Relaxed crystal structures

Ba2AuO2I (R-3m), relaxed in r2SCAN+rVV10:
{"group": "R-3m", "cell": {"a": 4.355, "c": 30.965}, "sites": [["Ba", "6c", 0, 0, 0.2507], ["Au", "3a", 0, 0, 0], ["O", "6c", 0, 0, 0.0645], ["I", "3b", 0, 0, 0.5]]}

Sr2AuO2Br (R-3m), relaxed in r2SCAN+rVV10:
{"group": "R-3m", "cell": {"a": 4.051, "c": 28.867}, "sites": [["Sr", "6c", 0, 0, 0.2448], ["Au", "3a", 0, 0, 0], ["O", "6c", 0, 0, 0.0694], ["Br", "3b", 0, 0, 0.5]]}
